Relaxed structures from a DFT study of the gas-phase protolysis AlF3 + HCl → AlClF2 + HF

They can include metastable forms and fragments. Learned potentials proposed many of the starting structures.

The reactants' complex (1 Al, 1 Cl, 3 F and 1 H atoms, singlet), relaxed in ωB97X-D3(BJ):
6
pbc="F F F"
Al -0.528 -0.364 0.395
F -0.822 0.49 1.772
F -0.068 -1.94 0.529
F -1.253 0.129 -1.011
Cl 1.61 0.645 -0.294
H 1.06 1.04 -1.392
